Relaxed structures: Pm-3m BaMoO3(111) on Pmmn Cu3Sn(100)

2 cells of BaMoO3(111) on 2 of Cu3Sn(100), with [10-1] along [010]; the film is strained by −3.6% and −4.2% in the plane and +3.3% along its normal. The learned potential PET-MAD placed the film on the substrate, for up to three pairs of terminations. DFT then relaxed up to 6 Å on each side of the interface, with the rest of the substrate held and the rest of the film rigid, and the same atoms of each slab alone.

The interface (10 Ba, 36 Cu, 10 Mo, 30 O and 12 Sn atoms), relaxed in r2SCAN+rVV10:
98
Lattice="0 5.4595 0 -9.5132 0 0 0 0 38.4" pbc="T T F"
Sn -5.522 2.734 7.255
Sn -0.765 2.734 7.255
Cu -5.692 0.003 7.593
Cu -0.935 0.003 7.593
Cu -7.885 1.413 7.591
Cu -3.128 1.413 7.591
Cu -7.886 4.05 7.592
Cu -3.13 4.05 7.592
Cu -6.36 1.422 9.646
Cu -1.603 1.422 9.646
Cu -6.358 4.039 9.645
Cu -1.602 4.039 9.645
Sn -8.734 0.002 9.656
Sn -3.977 0.002 9.656
Cu -8.645 2.732 9.662
Cu -3.889 2.732 9.662
Cu -5.715 0 11.762
Cu -0.958 0 11.762
Cu -7.873 1.387 11.778
Cu -3.116 1.387 11.778
Sn -5.506 2.73 11.818
Sn -0.75 2.73 11.818
Cu -7.874 4.073 11.777
Cu -3.118 4.073 11.777
Sn -4.027 0.002 13.912
Cu -6.416 1.317 13.926
Cu -1.654 1.32 13.918
Cu -8.53 2.729 13.934
Cu -3.776 2.726 13.935
Cu -6.41 4.134 13.919
Cu -1.661 4.138 13.925
Sn -8.783 5.453 13.912
Sn -5.529 2.724 16.018
Sn -0.769 2.727 16.012
Cu -5.664 0.005 16.101
Cu -7.928 1.345 16.092
Cu -3.136 1.336 16.108
Cu -7.893 4.114 16.109
Cu -3.171 4.1 16.089
Cu -0.907 5.446 16.102
Cu -1.57 1.402 18.216
Cu -6.452 1.482 18.167
Cu -1.692 3.962 18.163
Cu -6.33 4.054 18.218
Cu -3.988 2.64 18.287
Cu -8.74 2.794 18.28
Sn -8.681 0.065 18.371
Sn -3.917 5.372 18.36
Mo -5.219 1.355 20.375
Mo -0.46 4.04 20.374
O -6.81 1.338 21.52
Ba -2.062 1.328 21.5
O -9.195 2.673 21.493
O -4.439 2.716 21.494
Ba -6.819 4.062 21.504
O -2.053 4.051 21.518
O -9.207 5.397 21.573
O -4.451 5.451 21.568
Mo -8.407 1.329 22.643
Mo -3.649 4.062 22.641
Ba -5.233 1.329 23.899
O -0.474 1.336 23.898
O -7.611 2.701 23.886
O -2.853 2.688 23.885
O -5.23 4.054 23.898
Ba -0.477 4.06 23.899
O -7.608 5.428 23.899
O -2.851 5.422 23.897
Mo -2.06 1.331 25.109
Mo -6.816 4.058 25.11
Ba -8.399 1.331 26.292
O -3.641 1.333 26.294
O -6.019 2.693 26.29
O -1.266 2.693 26.293
O -8.398 4.062 26.294
Ba -3.642 4.061 26.292
O -6.023 5.423 26.293
O -1.263 5.423 26.29
Mo -5.227 1.33 27.467
Mo -0.47 4.06 27.467
O -6.81 1.329 28.659
Ba -2.054 1.33 28.732
O -9.193 2.697 28.653
O -4.438 2.689 28.655
Ba -6.811 4.059 28.732
O -2.053 4.059 28.659
O -9.195 5.419 28.655
O -4.436 5.427 28.653
Mo -8.398 1.33 30.008
Mo -3.641 4.06 30.008
O -0.441 1.331 30.915
O -7.624 2.673 30.918
O -2.867 2.714 30.916
O -5.197 4.06 30.915
O -7.623 5.444 30.916
O -2.867 5.403 30.918
Ba -5.232 1.33 31.205
Ba -0.475 4.06 31.205

The strained slab of Pm-3m BaMoO3(111) alone (10 Ba, 10 Mo and 30 O atoms), relaxed in r2SCAN+rVV10:
50
Lattice="0 5.4595 0 -9.5132 0 0 0 0 24" pbc="T T F"
Mo -5.281 1.321 6.666
Mo -0.524 4.051 6.666
O -9.2 0.023 7.422
O -6.95 1.321 7.409
O -9.201 2.62 7.427
O -4.444 2.753 7.422
O -2.193 4.051 7.409
O -4.445 5.35 7.427
Ba -2.105 1.321 7.742
Ba -6.862 4.05 7.742
Mo -8.447 1.32 8.744
Mo -3.69 4.05 8.744
O -0.529 1.32 9.981
O -7.642 2.697 9.98
O -2.886 2.671 9.978
O -5.286 4.049 9.981
O -7.642 5.401 9.978
O -2.886 5.427 9.98
Ba -5.271 1.319 10.056
Ba -0.514 4.049 10.056
Mo -2.1 1.32 11.225
Mo -6.856 4.05 11.225
Ba -8.44 1.322 12.411
O -3.682 1.323 12.413
O -6.06 2.683 12.41
O -1.307 2.684 12.412
O -8.438 4.053 12.413
Ba -3.683 4.051 12.411
O -6.064 5.414 12.412
O -1.303 5.413 12.41
Mo -5.268 1.32 13.586
Mo -0.511 4.05 13.586
O -6.85 1.32 14.778
O -9.233 2.687 14.772
O -4.479 2.68 14.774
O -2.094 4.05 14.778
O -9.236 5.409 14.774
O -4.477 5.417 14.772
Ba -2.095 1.32 14.851
Ba -6.852 4.05 14.851
Mo -8.438 1.321 16.127
Mo -3.682 4.05 16.127
O -0.481 1.321 17.034
O -7.665 2.663 17.038
O -2.907 2.705 17.036
O -5.238 4.051 17.034
O -7.664 5.434 17.036
O -2.908 5.393 17.038
Ba -5.273 1.321 17.324
Ba -0.516 4.05 17.324
